Relaxed surfaces of Ca2Au3Pb2 (R-3m)

Miller indices refer to the conventional cell with roughly a = 5.0 Å, c = 48.1 Å. A slab's termination, or an adsorbate's site, needn't be the most stable one. Unless it was free, the lattice is the bulk crystal's, which may come from another functional.

A (0 1 -1 11) slab (48 Au, 32 Ca and 32 Pb atoms), relaxed in r2SCAN+rVV10:
112
Lattice="4.9009 0 0 0 44.4452 0 0 0 27.1392" pbc="T T F"
Ca 0 16.881 7.534
Au 2.45 15.235 7.781
Pb 2.45 35.801 7.876
Au 0 37.483 7.994
Pb 0 13.508 8.055
Au 2.45 11.865 8.316
Au 0 34.121 8.43
Ca 0 10.036 8.527
Ca 2.45 32.326 8.575
Pb 0 2.304 8.949
Pb 2.45 24.54 8.937
Ca 2.45 4.445 9.015
Au 2.45 8.155 9.009
Au 2.45 38.468 9.045
Ca 0 26.664 9.086
Pb 2.45 28.981 9.223
Au 0 30.424 9.154
Pb 0 6.768 9.258
Ca 2.45 21.108 9.486
Ca 0 43.325 9.485
Au 0 19.193 9.566
Pb 2.45 17.582 9.673
Au 2.45 41.34 9.671
Pb 0 39.829 9.863
Au 2.45 1.332 10.001
Au 0 23.56 9.992
Au 0 15.786 10.344
Ca 2.45 13.989 10.498
Ca 0 36.375 10.563
Au 2.45 34.627 10.67
Au 0 12.179 10.788
Pb 2.45 10.462 11.022
Au 0 4.542 11.115
Au 2.45 26.774 11.142
Pb 0 32.788 11.093
Au 2.45 30.996 11.377
Au 0 8.711 11.503
Pb 0 21.258 11.647
Pb 2.45 43.437 11.615
Ca 2.45 6.894 11.786
Ca 0 29.162 11.887
Ca 0 1.303 12.206
Ca 2.45 23.563 12.185
Pb 2.45 3.631 12.265
Au 2.45 16.316 12.446
Pb 0 25.935 12.359
Ca 0 18.025 12.468
Ca 2.45 40.171 12.482
Au 0 38.54 12.573
Au 2.45 20.392 12.794
Au 0 42.574 12.771
Pb 0 14.388 12.928
Pb 2.45 36.706 12.894
Au 2.45 12.751 13.265
Au 0 35.056 13.366
Ca 2.45 33.31 13.513
Ca 0 10.997 13.627
Au 2.45 9.251 13.774
Au 0 31.556 13.874
Pb 0 7.601 14.245
Pb 2.45 29.919 14.211
Au 0 23.915 14.346
Au 2.45 1.733 14.369
Au 2.45 5.767 14.566
Ca 0 4.136 14.657
Ca 2.45 26.282 14.671
Au 0 27.991 14.693
Pb 2.45 18.372 14.781
Pb 0 40.676 14.874
Ca 2.45 43.003 14.933
Ca 0 20.744 14.955
Ca 2.45 15.144 15.252
Ca 0 37.413 15.354
Pb 0 0.87 15.524
Pb 2.45 23.049 15.492
Au 2.45 35.596 15.636
Au 0 13.311 15.763
Pb 2.45 11.519 16.046
Au 0 17.533 15.997
Au 2.45 39.765 16.024
Pb 0 33.845 16.117
Au 2.45 32.128 16.352
Au 0 9.68 16.469
Ca 2.45 7.931 16.576
Ca 0 30.318 16.642
Au 2.45 28.521 16.795
Au 2.45 20.747 17.147
Au 0 42.975 17.138
Pb 2.45 4.478 17.276
Au 0 2.966 17.468
Pb 0 26.725 17.466
Au 2.45 25.114 17.573
Ca 2.45 0.982 17.655
Ca 0 23.199 17.653
Pb 0 15.326 17.917
Pb 2.45 37.538 17.882
Au 2.45 13.883 17.985
Au 0 5.839 18.094
Ca 2.45 17.643 18.053
Au 0 36.152 18.13
Ca 0 39.862 18.124
Pb 0 19.767 18.202
Pb 2.45 42.002 18.19
Ca 0 11.981 18.564
Ca 2.45 34.271 18.613
Au 2.45 10.185 18.709
Au 0 32.441 18.823
Au 2.45 6.824 19.145
Pb 2.45 30.799 19.084
Pb 0 8.506 19.263
Au 0 29.072 19.358
Ca 2.45 27.426 19.606

A (0001) slab (6 Au, 4 Ca and 4 Pb atoms), relaxed in r2SCAN+rVV10 with the first 5 atoms held:
14
Lattice="4.9009 0 0 -2.4504 4.2443 0 0 0 29.098" pbc="T T F"
Ca 2.45 1.415 11.772
Au 0 2.83 12.894
Pb 0 0 13.783
Au 2.45 1.415 14.887
Ca 0 2.83 16.034
Ca 0 0 7.696
Au 2.45 1.415 8.495
Pb 0 2.83 9.7
Au 0 0 10.727
Pb 2.45 1.415 17.865
Au 0 0 18.099
Ca 0 2.83 19.744
Au 2.45 1.415 21.078
Pb 0 0 21.395

A (0 1 -1 17) slab (30 Au, 20 Ca and 20 Pb atoms), relaxed in r2SCAN+rVV10 with the first 27 atoms held:
70
Lattice="4.9009 0 0 2.4504 28.8115 0 0 0 27.031" pbc="T T F"
Au 2.45 25.997 11.336
Pb 4.901 27.668 11.3
Au 4.901 0.645 11.442
Ca 2.45 2.458 11.62
Pb 2.45 5.803 11.553
Au 4.901 11.303 12.184
Ca 4.901 8.021 12.347
Au 4.901 4.739 12.51
Pb 2.45 10.24 13.141
Ca 2.45 13.585 13.074
Au 4.901 15.397 13.252
Pb 2.45 17.186 13.394
Au 4.901 18.857 13.358
Ca 2.45 20.656 13.515
Pb 2.45 24.125 13.637
Au 4.901 22.454 13.673
Au 4.901 25.914 13.779
Pb 4.901 2.26 13.89
Ca 2.45 27.726 13.957
Au 2.45 7.76 14.521
Ca 2.45 4.478 14.684
Au 2.45 1.196 14.847
Ca 4.901 10.042 15.411
Pb 4.901 6.697 15.478
Au 2.45 11.854 15.589
Pb 4.901 13.643 15.731
Au 2.45 15.314 15.695
Ca 4.901 15.341 7.893
Pb 2.45 17.415 8.279
Ca 2.45 20.778 8.336
Au 4.901 18.864 8.419
Au 4.901 22.559 8.57
Pb 2.45 24.319 8.64
Ca 2.45 27.828 8.734
Au 4.901 26.024 8.804
Pb 4.901 2.465 8.94
Au 2.45 0.861 9.048
Au 2.45 4.095 9.163
Ca 4.901 5.989 9.359
Pb 4.901 9.504 9.384
Au 2.45 14.894 9.74
Ca 2.45 11.545 9.985
Au 2.45 8.329 10.24
Pb 4.901 13.777 10.785
Ca 4.901 17.136 10.864
Au 2.45 18.967 10.897
Pb 4.901 20.707 10.967
Au 2.45 22.436 10.959
Ca 4.901 24.183 11.169
Ca 4.901 17.134 15.848
Au 2.45 18.869 16.046
Pb 4.901 20.621 16.033
Au 2.45 22.349 16.16
Ca 4.901 24.263 16.275
Pb 4.901 27.521 16.264
Au 4.901 4.15 16.767
Au 2.45 26.259 16.938
Ca 4.901 0.911 17.036
Pb 2.45 2.969 17.619
Ca 2.45 6.498 17.668
Au 4.901 8.397 17.869
Au 4.901 11.64 17.974
Pb 2.45 10.029 18.08
Au 4.901 15.283 18.199
Ca 2.45 13.478 18.296
Pb 2.45 16.97 18.396
Au 4.901 18.718 18.442
Au 4.901 22.376 18.573
Pb 2.45 23.927 18.649
Ca 2.45 20.506 18.693

A (10-11) slab (36 Au, 24 Ca and 24 Pb atoms), relaxed in r2SCAN+rVV10 with the first 30 atoms held:
84
Lattice="9.8017 0 0 -2.4504 15.9267 0 0 0 27.7025" pbc="T T F"
Ca 2.45 0.377 11.737
Ca 7.351 0.377 11.737
Ca 0 12.648 12.064
Ca 4.901 12.648 12.064
Au 0 9.521 12.342
Au 4.901 9.521 12.342
Pb 0 6.4 12.621
Pb 4.901 6.4 12.621
Au 0 2.167 12.998
Au 4.901 2.167 12.998
Pb 2.45 14.553 13.314
Pb 7.351 14.553 13.314
Au 2.45 11.632 13.575
Au 7.351 11.632 13.575
Ca 2.45 8.529 13.851
Ca 7.351 8.529 13.851
Au 2.45 5.426 14.128
Au 7.351 5.426 14.128
Pb 2.45 2.505 14.388
Pb 7.351 2.505 14.388
Au 0 14.891 14.704
Au 4.901 14.891 14.704
Pb 0 10.658 15.082
Pb 4.901 10.658 15.082
Au 0 7.537 15.36
Au 4.901 7.537 15.36
Ca 0 4.41 15.639
Ca 4.901 4.41 15.639
Ca 0 0.754 15.965
Ca 4.901 0.754 15.965
Ca 0.077 0.193 8.059
Ca 2.529 12.278 8.15
Au 2.688 9.106 8.193
Au 7.086 9.078 8.176
Ca 7.318 12.224 8.181
Pb 2.396 6.127 8.307
Pb 7.368 6.105 8.31
Pb 0.105 14.339 8.916
Pb 4.872 14.348 8.909
Au 7.42 1.441 9.098
Au 4.902 10.898 9.145
Au 2.365 1.733 9.193
Ca -0.017 8.396 9.229
Au 4.877 4.946 9.323
Au 0.037 11.345 9.38
Au -0.019 5.409 9.738
Ca 4.893 7.931 9.706
Pb 4.929 2.137 10.023
Pb -0.075 2.623 10.154
Au 7.371 14.291 10.472
Au 2.492 14.416 10.496
Pb 2.446 10.282 10.931
Pb 7.36 10.298 10.931
Au 2.246 7.269 11.029
Au 7.539 7.27 11.032
Ca 2.579 4.175 11.335
Ca 7.174 4.189 11.336
Ca 2.322 12.883 16.368
Ca 7.528 12.869 16.367
Au 2.655 9.789 16.674
Au 7.163 9.788 16.671
Pb 2.455 6.776 16.772
Pb 7.343 6.76 16.771
Au 2.409 2.642 17.207
Au 7.332 2.767 17.231
Pb 4.975 14.435 17.548
Pb -0.028 14.92 17.68
Ca 0.008 9.127 17.996
Au 4.919 11.649 17.964
Au 4.864 5.713 18.322
Au 0.024 12.112 18.379
Ca 4.918 8.662 18.473
Au 2.536 15.324 18.509
Au -0.001 6.16 18.557
Au 7.283 15.617 18.605
Pb 0.029 2.709 18.793
Pb 4.796 2.719 18.786
Pb 2.505 10.931 19.395
Pb 7.335 10.952 19.393
Ca 7.385 4.834 19.522
Au 2.213 7.952 19.51
Au 7.617 7.979 19.527
Ca 7.274 0.938 19.644
Ca 2.372 4.78 19.553
